Relaxed structures from a DFT study of one Cl2 molecule on free-standing graphene with a six-atom hole (one ring) whose 6 rim atoms are replaced by O

They can include metastable forms, forms that only their symmetry keeps from distorting, and reference structures, such as a clean host or a free molecule. Many lattices were held, and may come from another functional. Learned potentials proposed many of the starting structures, and made any amorphous part.

A sheet (60 C, 2 Cl and 6 O atoms), relaxed in r2SCAN+rVV10:
68
Lattice="14.7365 0 0 -7.3683 12.7622 0 0 0 14" pbc="T T F"
C 3.629 0.721 5.382
C 6.111 0.725 5.38
C 8.593 0.725 5.376
C 11.075 0.721 5.369
O 2.429 1.429 5.383
C 4.873 1.42 5.382
C 7.352 1.438 5.379
C 9.831 1.42 5.375
O 12.275 1.43 5.368
O -0.017 2.841 5.382
C 2.416 2.823 5.382
C 4.884 2.847 5.382
C 7.352 2.847 5.381
C 9.819 2.847 5.378
C 12.288 2.823 5.375
C -1.23 3.526 5.379
C 1.197 3.526 5.381
C 3.643 3.551 5.382
C 6.111 3.555 5.382
C 8.592 3.555 5.38
C 11.06 3.551 5.377
C -1.247 4.954 5.38
C 1.213 4.953 5.381
C 3.659 4.97 5.381
C 6.117 4.984 5.382
C 8.586 4.984 5.381
C 11.044 4.97 5.38
C -2.468 5.677 5.38
C -0.017 5.676 5.38
C 2.434 5.677 5.38
C 4.898 5.688 5.381
C 7.351 5.704 5.381
C 9.805 5.688 5.381
C -2.47 7.109 5.38
C -0.017 7.093 5.379
C 2.437 7.109 5.378
C 4.901 7.12 5.378
C 7.351 7.121 5.379
C 9.802 7.12 5.38
C -3.709 7.827 5.38
C -1.251 7.813 5.38
C 1.217 7.813 5.377
C 3.676 7.827 5.375
C 6.122 7.844 5.377
C 8.581 7.844 5.379
C -3.725 9.247 5.38
C -1.257 9.242 5.379
C 1.224 9.242 5.375
C 3.692 9.247 5.368
C 6.138 9.271 5.372
C 8.565 9.271 5.378
C -4.953 9.974 5.379
C -2.484 9.95 5.38
C -0.016 9.951 5.377
C 2.451 9.95 5.369
C 4.919 9.975 5.363
O 7.352 9.956 5.374
O -4.939 11.368 5.38
C -2.495 11.377 5.38
C -0.016 11.359 5.377
C 2.462 11.377 5.367
O 4.905 11.367 5.351
C -3.739 12.076 5.381
C -1.258 12.072 5.379
C 1.225 12.072 5.374
C 3.706 12.076 5.362
Cl 5.284 12.617 8.449
Cl 4.201 10.972 8.649

A sheet (60 C, 2 Cl and 6 O atoms), relaxed in r2SCAN+rVV10:
68
Lattice="14.7365 0 0 -7.3683 12.7622 0 0 0 14" pbc="T T F"
Cl 12.826 3.07 4.361
O 7.399 9.895 6.946
C 3.658 0.677 6.995
C 6.144 0.68 6.996
C 8.626 0.685 6.992
C 11.11 0.687 7.006
O 2.461 1.386 6.995
C 4.901 1.375 6.995
C 7.384 1.395 6.993
C 9.864 1.384 6.997
O 0.007 2.82 7.039
C 2.446 2.777 6.997
C 4.913 2.802 6.992
C 7.382 2.805 6.994
C 9.852 2.806 7.008
C 12.308 2.773 6.965
C -1.18 3.496 6.981
C 1.228 3.489 7.005
C 3.671 3.506 6.993
C 6.14 3.511 6.992
C 8.62 3.515 7.001
C 11.087 3.512 7.009
C -1.209 4.919 7.013
C 1.247 4.917 7.002
C 3.691 4.929 6.994
C 6.15 4.939 6.99
C 8.617 4.94 6.995
C 11.077 4.929 7.007
C -2.433 5.638 7.009
C 0.021 5.638 7.013
C 2.47 5.64 6.996
C 4.93 5.645 6.994
C 9.844 5.649 7
C 7.384 5.657 6.987
C -2.439 7.065 7.007
C 0.023 7.059 7.01
C 2.476 7.071 7
C 4.937 7.076 6.999
C 7.386 7.077 6.984
C 9.838 7.077 6.997
C -3.672 7.785 7.003
C -1.211 7.775 7.007
C 1.257 7.777 7.004
C 3.716 7.787 7
C 6.16 7.799 6.995
C 8.615 7.795 6.99
C -3.683 9.204 6.999
C -1.214 9.2 7
C 1.266 9.205 7.002
C 3.736 9.21 7.001
C 6.18 9.226 6.991
C 8.585 9.22 7.036
C -4.901 9.94 7.025
C -2.446 9.91 6.996
C 0.025 9.911 7.001
C 2.494 9.914 7
C 4.962 9.938 6.998
O -4.893 11.306 6.963
C -2.457 11.331 7
C 0.024 11.32 6.999
C 2.506 11.341 6.997
O 4.946 11.329 7.001
C -3.703 12.029 6.994
C -1.219 12.03 7
C 1.263 12.035 6.995
C 3.749 12.038 7.001
O 12.299 1.409 7.052
Cl 9.056 9.53 9.639

A sheet (60 C, 2 Cl and 6 O atoms), relaxed in r2SCAN+rVV10:
68
Lattice="14.7365 0 0 -7.3683 12.7622 0 0 0 14" pbc="T T F"
C 3.642 0.7 5.545
C 6.123 0.705 5.546
C 8.606 0.705 5.543
C 11.087 0.701 5.532
O 2.44 1.41 5.546
C 4.886 1.4 5.548
C 7.365 1.419 5.546
C 9.844 1.4 5.539
O 12.286 1.41 5.521
O -0.001 2.821 5.536
C 2.43 2.805 5.544
C 4.898 2.827 5.549
C 7.365 2.827 5.546
C 9.833 2.827 5.541
C 12.301 2.802 5.536
C -1.217 3.506 5.54
C 1.212 3.509 5.541
C 3.658 3.531 5.547
C 6.125 3.536 5.548
C 8.606 3.535 5.544
C 11.074 3.531 5.54
C -1.232 4.933 5.544
C 1.227 4.935 5.544
C 11.058 4.95 5.544
C 3.674 4.951 5.546
C 6.131 4.964 5.547
C 8.599 4.964 5.545
C -2.453 5.657 5.544
C -0.003 5.657 5.544
C 2.448 5.658 5.545
C 4.912 5.669 5.546
C 7.365 5.684 5.545
C 9.819 5.668 5.545
C -2.456 7.089 5.544
C -0.003 7.073 5.543
C 2.451 7.09 5.544
C 4.915 7.101 5.544
C 7.365 7.101 5.543
C 9.816 7.1 5.543
C -3.695 7.807 5.543
C -1.237 7.793 5.543
C 1.232 7.793 5.543
C 3.69 7.808 5.543
C 6.136 7.825 5.542
C 8.595 7.824 5.541
C -3.711 9.226 5.539
C -1.243 9.222 5.542
C 1.238 9.222 5.542
C 3.707 9.228 5.539
C 6.153 9.252 5.535
C 8.579 9.251 5.535
C -2.47 9.93 5.539
C -0.003 9.931 5.542
C 2.465 9.931 5.539
O 7.366 9.936 5.524
C -4.938 9.954 5.533
C 4.934 9.956 5.532
O -4.923 11.346 5.519
C -0.003 11.339 5.544
O 4.919 11.348 5.515
C -2.481 11.357 5.54
C 2.476 11.357 5.538
C -3.726 12.055 5.537
C -1.244 12.052 5.544
C 1.239 12.052 5.542
C 3.72 12.056 5.531
Cl 0.115 0.159 7.329
Cl 6.55 11.602 8.485

A sheet (60 C, 2 Cl and 6 O atoms), relaxed in r2SCAN+rVV10:
68
Lattice="14.7365 0 0 -7.3683 12.7622 0 0 0 14" pbc="T T F"
Cl 0 0.001 6.012
C 3.653 0.704 6.992
C 6.13 0.707 6.99
C 8.607 0.707 6.99
C 11.084 0.704 6.992
O 2.462 1.421 6.993
C 4.895 1.403 6.991
C 7.368 1.421 6.99
C 9.842 1.403 6.991
O 12.274 1.421 6.993
O 0 2.843 6.993
C 2.437 2.811 6.992
C 4.903 2.83 6.99
C 7.368 2.829 6.99
C 9.834 2.83 6.99
C 12.3 2.811 6.992
C -1.216 3.516 6.992
C 1.216 3.516 6.992
C 3.663 3.536 6.991
C 6.129 3.538 6.99
C 8.608 3.538 6.99
C 11.074 3.537 6.991
C -1.232 4.94 6.991
C 1.232 4.94 6.991
C 3.677 4.954 6.99
C 6.135 4.966 6.99
C 8.602 4.966 6.99
C 11.059 4.954 6.99
C -2.452 5.662 6.99
C 0 5.661 6.99
C 2.452 5.661 6.99
C 4.915 5.67 6.99
C 7.368 5.685 6.99
C 9.821 5.67 6.99
C -2.453 7.091 6.99
C 0 7.076 6.99
C 2.453 7.091 6.99
C 4.916 7.1 6.99
C 7.368 7.101 6.991
C 9.82 7.1 6.99
C -3.691 7.807 6.99
C -1.233 7.795 6.99
C 1.234 7.795 6.99
C 3.691 7.807 6.99
C 6.137 7.821 6.991
C 8.6 7.821 6.991
C -3.705 9.225 6.991
C -1.24 9.223 6.99
C 1.24 9.223 6.99
C 3.706 9.225 6.991
C 6.152 9.246 6.992
C 8.584 9.246 6.993
C -2.465 9.931 6.991
C 0 9.932 6.99
C 2.466 9.931 6.99
O 7.368 9.919 6.994
C -4.931 9.951 6.993
C 4.931 9.951 6.992
O -4.906 11.34 6.994
C 0 11.34 6.99
O 4.906 11.34 6.993
C -2.474 11.358 6.991
C 2.474 11.358 6.991
C -3.715 12.057 6.992
C -1.239 12.054 6.99
C 1.239 12.054 6.99
C 3.715 12.057 6.992
Cl 0 0 7.989

A sheet (60 C, 2 Cl and 6 O atoms), relaxed in r2SCAN+rVV10:
68
Lattice="14.7365 0 0 -7.3683 12.7622 0 0 0 14" pbc="T T F"
Cl 7.63 11.458 5.503
Cl -0.003 0.269 6.686
C 0 7.07 8.45
C 3.647 0.698 8.475
C 6.127 0.702 8.463
C 8.61 0.702 8.462
C 11.091 0.698 8.47
O 2.449 1.409 8.497
C 4.89 1.397 8.469
C 7.369 1.415 8.463
C 9.847 1.397 8.466
O 12.29 1.409 8.486
O -0.001 2.815 8.457
C 2.434 2.8 8.473
C 4.901 2.824 8.47
C 7.368 2.824 8.465
C 9.835 2.824 8.466
C 12.303 2.801 8.47
C -1.216 3.504 8.46
C 1.215 3.503 8.461
C 3.661 3.528 8.468
C 6.128 3.533 8.466
C 8.609 3.533 8.465
C 11.075 3.529 8.465
C -1.23 4.93 8.454
C 1.229 4.929 8.454
C 3.676 4.947 8.46
C 11.06 4.947 8.459
C 6.134 4.961 8.464
C 8.602 4.961 8.463
C -2.451 5.654 8.455
C 0 5.653 8.451
C 2.451 5.654 8.456
C 4.915 5.666 8.46
C 7.368 5.682 8.463
C 9.821 5.666 8.459
C -2.454 7.086 8.453
C 2.453 7.086 8.454
C 4.917 7.097 8.459
C 7.368 7.098 8.465
C 9.819 7.098 8.458
C -3.692 7.805 8.455
C -1.234 7.79 8.451
C 1.234 7.79 8.451
C 3.692 7.804 8.457
C 6.138 7.822 8.464
C 8.598 7.822 8.463
C -3.709 9.224 8.458
C -1.241 9.219 8.453
C 1.241 9.219 8.453
C 3.709 9.224 8.459
C 6.155 9.248 8.47
C 8.581 9.249 8.469
C -2.468 9.927 8.456
C 0 9.928 8.453
C 2.468 9.927 8.457
O 7.368 9.933 8.49
C -4.937 9.952 8.465
C 4.936 9.952 8.466
O -4.923 11.345 8.474
C 0 11.336 8.456
O 4.922 11.344 8.474
C -2.479 11.354 8.46
C 2.479 11.354 8.46
C -1.241 12.049 8.46
C 1.242 12.049 8.459
C -3.723 12.053 8.468
C 3.723 12.053 8.466
